Relaxed surfaces of TlMo2Ta7N10 (P-6m2)

Miller indices refer to the conventional cell with roughly a = 2.9 Å, c = 30.1 Å. A slab's termination, or an adsorbate's site, needn't be the most stable one. Unless it was free, the lattice is the bulk crystal's, which may come from another functional.

A (10-11) slab (10 Mo, 50 N, 35 Ta and 5 Tl atoms), relaxed in r2SCAN+rVV10 with the first 38 atoms held:
100
Lattice="2.9248 0 0 1.4624 30.3028 0 0 0 28.0602" pbc="T T F"
Ta 1.462 11.821 11.837
N 2.925 21.938 11.838
Ta 1.462 14.693 12.077
N 2.925 24.79 12.077
Ta 1.462 17.564 12.318
N 2.925 27.384 12.295
Tl 2.925 29.809 12.498
Ta 1.462 20.435 12.559
N 1.462 1.931 12.701
Ta 1.462 23.31 12.8
N 1.462 4.525 12.919
Mo 1.462 26.145 13.038
N 1.462 7.377 13.158
N 1.462 10.246 13.399
Mo 2.925 3.029 13.641
N 1.462 13.116 13.64
Ta 2.925 5.864 13.879
N 1.462 15.987 13.881
Ta 2.925 8.738 14.12
N 1.462 18.857 14.121
Ta 2.925 11.61 14.361
N 1.462 21.726 14.362
Ta 2.925 14.481 14.601
N 1.462 24.578 14.601
Ta 2.925 17.352 14.842
N 1.462 27.172 14.819
Tl 1.462 29.597 15.022
Ta 2.925 20.224 15.083
N 2.925 1.719 15.226
Ta 2.925 23.098 15.324
N 2.925 4.313 15.443
Mo 2.925 25.933 15.562
N 2.925 7.165 15.682
N 2.925 10.034 15.923
Mo 1.462 2.817 16.165
N 2.925 12.905 16.164
Ta 1.462 5.652 16.403
N 2.925 15.775 16.405
Tl 1.462 0.491 6.554
N 1.462 2.431 7.763
N 1.462 4.983 8.11
N 1.462 7.81 8.299
N 1.462 10.675 8.529
Mo 2.925 3.477 8.604
Ta 2.925 6.33 8.787
N 1.462 13.537 8.775
Ta 2.925 9.196 9.008
N 1.462 16.402 9.017
Ta 2.925 12.055 9.249
N 1.462 19.267 9.255
Ta 2.925 14.919 9.492
N 1.462 22.135 9.498
Tl 1.462 30.053 9.534
Ta 2.925 17.786 9.732
N 1.462 24.955 9.743
N 1.462 27.534 9.875
Ta 2.925 20.652 9.972
N 2.925 2.201 10.186
Ta 2.925 23.528 10.212
N 2.925 4.776 10.441
Mo 2.925 26.413 10.493
N 2.925 7.61 10.644
N 2.925 10.467 10.875
Mo 1.462 3.271 11.139
N 2.925 13.33 11.121
Ta 1.462 6.101 11.359
N 2.925 16.2 11.362
Ta 1.462 8.965 11.589
N 2.925 19.07 11.602
Ta 1.462 8.531 16.653
N 2.925 18.63 16.653
Ta 1.462 11.398 16.897
N 2.925 21.486 16.886
Ta 1.462 14.264 17.138
N 2.925 24.33 17.108
Ta 1.462 17.124 17.382
N 2.925 26.912 17.359
Ta 1.462 19.981 17.619
Ta 1.462 22.834 17.836
N 1.462 1.621 17.852
N 1.462 4.176 17.944
Mo 1.462 25.675 18.047
N 1.462 6.976 18.19
Tl 2.925 29.194 18.268
N 1.462 9.831 18.435
Mo 2.925 2.72 18.576
N 1.462 12.691 18.679
Ta 2.925 5.477 18.926
N 1.462 15.551 18.923
Ta 2.925 8.335 19.177
N 1.462 18.408 19.164
Ta 2.925 11.187 19.426
N 1.462 21.258 19.395
N 1.462 24.056 19.578
Ta 2.925 14.047 19.663
Ta 2.925 16.905 19.911
N 1.462 26.588 19.953
Ta 2.925 19.758 20.144
Ta 2.925 22.63 20.35
Mo 2.925 25.419 20.445

A (10-10) slab (10 Mo, 50 N, 35 Ta and 5 Tl atoms), relaxed in r2SCAN+rVV10 with the first 40 atoms held:
100
Lattice="2.9248 0 0 0 30.1968 0 0 0 25.876" pbc="T T F"
Mo 1.462 3.606 10.827
Ta 1.462 6.451 10.827
Ta 1.462 9.336 10.827
Ta 1.462 12.217 10.827
Ta 1.462 15.098 10.827
Ta 1.462 17.98 10.827
Ta 1.462 20.861 10.827
Ta 1.462 23.746 10.827
Mo 1.462 26.591 10.827
Tl 1.462 0 12.516
N 1.462 2.433 12.516
N 1.462 5.037 12.516
N 1.462 7.899 12.516
N 1.462 10.778 12.516
N 1.462 13.658 12.516
N 1.462 16.539 12.516
N 1.462 19.419 12.516
N 1.462 22.298 12.516
N 1.462 25.16 12.516
N 1.462 27.764 12.516
Mo 0 3.606 13.36
Ta 0 6.451 13.36
Ta 0 9.336 13.36
Ta 0 12.217 13.36
Ta 0 15.098 13.36
Ta 0 17.98 13.36
Ta 0 20.861 13.36
Ta 0 23.746 13.36
Mo 0 26.591 13.36
Tl 0 0 15.049
N 0 2.433 15.049
N 0 5.037 15.049
N 0 7.899 15.049
N 0 10.778 15.049
N 0 13.658 15.049
N 0 16.539 15.049
N 0 19.419 15.049
N 0 22.298 15.049
N 0 25.16 15.049
N 0 27.764 15.049
Tl 1.462 0 6.582
N 1.462 2.465 7.558
N 1.462 7.896 7.643
N 1.462 10.777 7.634
N 1.462 13.657 7.635
N 1.462 16.539 7.635
N 1.462 19.419 7.634
N 1.462 22.301 7.643
N 1.462 27.731 7.558
N 1.462 5.062 7.65
N 1.462 25.135 7.65
Ta 0 6.447 8.237
Ta 0 9.337 8.233
Ta 0 12.217 8.231
Ta 0 15.098 8.231
Ta 0 17.98 8.231
Ta 0 20.86 8.233
Ta 0 23.75 8.237
Mo 0 3.547 8.26
Mo 0 26.649 8.26
Tl 0 0 9.553
N 0 2.467 9.98
N 0 5.049 10.016
N 0 7.899 9.995
N 0 10.777 9.988
N 0 13.657 9.988
N 0 16.539 9.988
N 0 19.42 9.988
N 0 22.298 9.995
N 0 25.147 10.016
N 0 27.73 9.98
Mo 1.462 3.616 15.86
Ta 1.462 6.481 15.89
Ta 1.462 9.352 15.902
Ta 1.462 12.224 15.906
Ta 1.462 15.098 15.905
Ta 1.462 17.973 15.906
Ta 1.462 20.845 15.902
Ta 1.462 23.716 15.89
Mo 1.462 26.581 15.86
N 1.462 5.122 17.537
N 1.462 25.074 17.537
N 1.462 2.57 17.647
N 1.462 7.936 17.565
N 1.462 10.795 17.569
N 1.462 13.663 17.573
N 1.462 16.534 17.573
N 1.462 19.402 17.569
N 1.462 22.261 17.565
N 1.462 27.627 17.647
Tl 1.462 0 18.127
Mo 0 3.738 18.285
Mo 0 26.459 18.285
Ta 0 6.501 18.418
Ta 0 9.37 18.434
Ta 0 12.229 18.443
Ta 0 15.098 18.438
Ta 0 17.968 18.443
Ta 0 20.827 18.434
Ta 0 23.696 18.418

A (10-12) slab (10 Mo, 50 N, 35 Ta and 5 Tl atoms), relaxed in r2SCAN+rVV10 with the first 51 atoms held:
100
Lattice="2.9248 0 0 0 30.6188 0 0 0 29.7215" pbc="T T F"
N 0 12.911 11.805
Ta 0 23.139 11.809
Ta 1.462 8.508 11.923
Tl 1.462 29.641 12.043
N 0 15.752 12.282
Mo 0 25.945 12.28
N 1.462 1.422 12.446
Ta 1.462 11.35 12.399
N 0 18.593 12.758
N 1.462 3.99 12.877
Ta 1.462 14.192 12.876
N 0 21.432 13.235
N 1.462 6.812 13.35
Ta 1.462 17.034 13.353
Mo 0 2.439 13.473
N 0 24.255 13.708
N 1.462 9.651 13.827
Ta 1.462 19.875 13.83
Ta 0 5.245 13.943
N 0 26.822 14.139
N 1.462 12.492 14.303
Ta 1.462 22.72 14.307
Ta 0 8.089 14.421
Tl 0 29.222 14.541
N 1.462 15.333 14.78
Mo 1.462 25.526 14.778
N 0 1.003 14.944
Ta 0 10.931 14.897
N 1.462 18.174 15.256
N 0 3.57 15.375
Ta 0 13.773 15.374
N 1.462 21.013 15.733
N 0 6.393 15.848
Ta 0 16.615 15.851
Mo 1.462 2.02 15.971
N 1.462 23.835 16.206
N 0 9.232 16.325
Ta 0 19.456 16.328
Ta 1.462 4.826 16.441
N 1.462 26.403 16.637
N 0 12.073 16.801
Ta 0 22.301 16.805
Ta 1.462 7.67 16.919
Tl 1.462 28.803 17.039
N 0 14.914 17.278
Mo 0 25.107 17.276
N 1.462 0.584 17.442
Ta 1.462 10.512 17.395
N 0 17.755 17.754
N 1.462 3.151 17.873
Ta 1.462 13.354 17.872
N 1.462 2.323 7.623
N 1.462 4.863 8.096
Tl 0 0.115 8.333
Mo 0 3.291 8.477
N 1.462 7.651 8.542
Ta 0 6.135 8.902
N 1.462 10.48 9.014
Ta 0 8.967 9.367
N 1.462 13.312 9.489
Ta 0 11.797 9.841
N 0 1.897 9.98
N 1.462 16.148 9.964
Ta 0 14.631 10.315
N 0 4.438 10.427
N 1.462 18.985 10.439
Ta 0 17.47 10.791
N 0 7.245 10.863
N 1.462 21.818 10.942
Mo 1.462 2.891 11.005
N 0 10.073 11.335
Ta 0 20.307 11.269
Ta 1.462 5.687 11.449
N 1.462 24.595 11.425
N 1.462 27.136 11.727
N 0 20.571 18.229
Mo 0 1.65 18.337
N 1.462 5.977 18.33
Ta 1.462 16.184 18.361
N 0 23.39 18.688
N 1.462 8.816 18.802
Ta 1.462 19.011 18.834
Ta 0 4.408 18.935
N 0 25.949 19.151
N 1.462 11.652 19.28
Ta 1.462 21.837 19.29
Ta 0 7.257 19.417
Mo 1.462 24.647 19.736
N 1.462 14.485 19.762
Ta 0 10.088 19.897
Tl 0 28.113 20.095
N 1.462 17.314 20.24
Ta 0 12.923 20.371
N 1.462 20.135 20.709
Ta 0 15.753 20.86
N 1.462 22.91 21.133
Ta 0 18.577 21.331
N 1.462 25.408 21.689
Ta 0 21.42 21.778
Mo 0 24.196 22.101
